Relaxed crystal structures

MgRh6Si3Sb (P-6m2), relaxed in r2SCAN:
{"group": "P-6m2", "cell": {"a": 7.284, "c": 3.571}, "sites": [["Mg", "1a", 0, 0, 0], ["Rh", "3j", 0.5392, 0.4608, 0], ["Rh", "3k", 0.1745, 0.8255, 0.5], ["Si", "3k", 0.801, 0.199, 0.5], ["Sb", "1c", "1/3", "2/3", 0]]}

SrRh6Si3As (P-6m2), relaxed in r2SCAN:
{"group": "P-6m2", "cell": {"a": 7.059, "c": 3.827}, "sites": [["Sr", "1a", 0, 0, 0], ["Rh", "3j", 0.5344, 0.4656, 0], ["Rh", "3k", 0.1984, 0.8016, 0.5], ["Si", "3k", 0.7977, 0.2023, 0.5], ["As", "1c", "1/3", "2/3", 0]]}

CaRh6Si3Sb (P-6m2), relaxed in r2SCAN:
{"group": "P-6m2", "cell": {"a": 7.197, "c": 3.774}, "sites": [["Ca", "1a", 0, 0, 0], ["Rh", "3j", 0.5392, 0.4608, 0], ["Rh", "3k", 0.1872, 0.8128, 0.5], ["Si", "3k", 0.7988, 0.2012, 0.5], ["Sb", "1c", "1/3", "2/3", 0]]}

HoRh6GeSi3 (P-6m2), relaxed in r2SCAN:
{"group": "P-6m2", "cell": {"a": 7.019, "c": 3.762}, "sites": [["Ho", "1a", 0, 0, 0], ["Rh", "3j", 0.5351, 0.4649, 0], ["Rh", "3k", 0.1943, 0.8057, 0.5], ["Ge", "1c", "1/3", "2/3", 0], ["Si", "3k", 0.7999, 0.2001, 0.5]]}

Rh6CdSi3As (P-6m2), relaxed in r2SCAN:
{"group": "P-6m2", "cell": {"a": 7.093, "c": 3.636}, "sites": [["Cd", "1a", 0, 0, 0], ["Rh", "3j", 0.5353, 0.4647, 0], ["Rh", "3k", 0.1855, 0.8145, 0.5], ["Si", "3k", 0.8002, 0.1998, 0.5], ["As", "1c", "1/3", "2/3", 0]]}
